Relaxed structures: Pm-3m FeCo(110) on Ia-3 Lu2O3(110)

6 cells of FeCo(110) on 1 of Lu2O3(110), with [2-2-1] along [1-1-1]; the film is strained by +4.5% and +4.5% in the plane and −5.0% along its normal. The learned potential PET-MAD placed the film on the substrate, for up to three pairs of terminations. DFT then relaxed up to 6 Å on each side of the interface, with the rest of the substrate held and the rest of the film rigid, and the same atoms of each slab alone.

The strained slab of Pm-3m FeCo(110) alone (36 Co and 36 Fe atoms), relaxed in r2SCAN+rVV10:
72
Lattice="8.8676 0 0 -2.9559 8.3605 0 0 0 23.04" pbc="T T F"
Fe 0.253 1.999 6.665
Fe 3.209 1.999 6.665
Fe 6.165 1.999 6.665
Co -1.225 4.09 6.719
Co 1.731 4.09 6.719
Co 4.687 4.09 6.719
Fe 0.253 6.179 6.665
Fe 3.209 6.179 6.665
Fe 6.165 6.179 6.665
Co -1.225 8.27 6.719
Co 1.731 8.27 6.719
Co 4.687 8.27 6.719
Co 1.731 2.002 8.59
Co 4.687 2.002 8.59
Co 7.643 2.002 8.59
Fe 0.253 4.092 8.563
Fe 3.209 4.092 8.563
Fe 6.165 4.092 8.563
Co -1.225 6.182 8.59
Co 1.731 6.182 8.59
Co 4.687 6.182 8.59
Fe -2.703 8.272 8.563
Fe 0.253 8.272 8.563
Fe 3.209 8.272 8.563
Fe 0.253 1.998 10.529
Fe 3.209 1.998 10.529
Fe 6.165 1.998 10.529
Co -1.225 4.088 10.534
Co 1.731 4.088 10.534
Co 4.687 4.088 10.534
Fe 0.253 6.179 10.529
Fe 3.209 6.179 10.529
Fe 6.165 6.179 10.529
Co -1.225 8.269 10.534
Co 1.731 8.269 10.534
Co 4.687 8.269 10.534
Co 1.731 1.999 12.47
Co 4.687 1.999 12.47
Co 7.643 1.999 12.47
Fe 0.253 4.09 12.47
Fe 3.209 4.09 12.47
Fe 6.165 4.09 12.47
Co -1.225 6.18 12.47
Co 1.731 6.18 12.47
Co 4.687 6.18 12.47
Fe -2.703 8.27 12.47
Fe 0.253 8.27 12.47
Fe 3.209 8.27 12.47
Fe 0.253 1.999 14.37
Fe 3.209 1.999 14.37
Fe 6.165 1.999 14.37
Co -1.225 4.09 14.37
Co 1.731 4.09 14.37
Co 4.687 4.09 14.37
Fe 0.253 6.18 14.37
Fe 3.209 6.18 14.37
Fe 6.165 6.18 14.37
Co -1.225 8.27 14.37
Co 1.731 8.27 14.37
Co 4.687 8.27 14.37
Co 1.731 1.999 16.27
Co 4.687 1.999 16.27
Co 7.643 1.999 16.27
Fe 0.253 4.09 16.27
Fe 3.209 4.09 16.27
Fe 6.165 4.09 16.27
Co -1.225 6.18 16.27
Co 1.731 6.18 16.27
Co 4.687 6.18 16.27
Fe -2.703 8.27 16.27
Fe 0.253 8.27 16.27
Fe 3.209 8.27 16.27
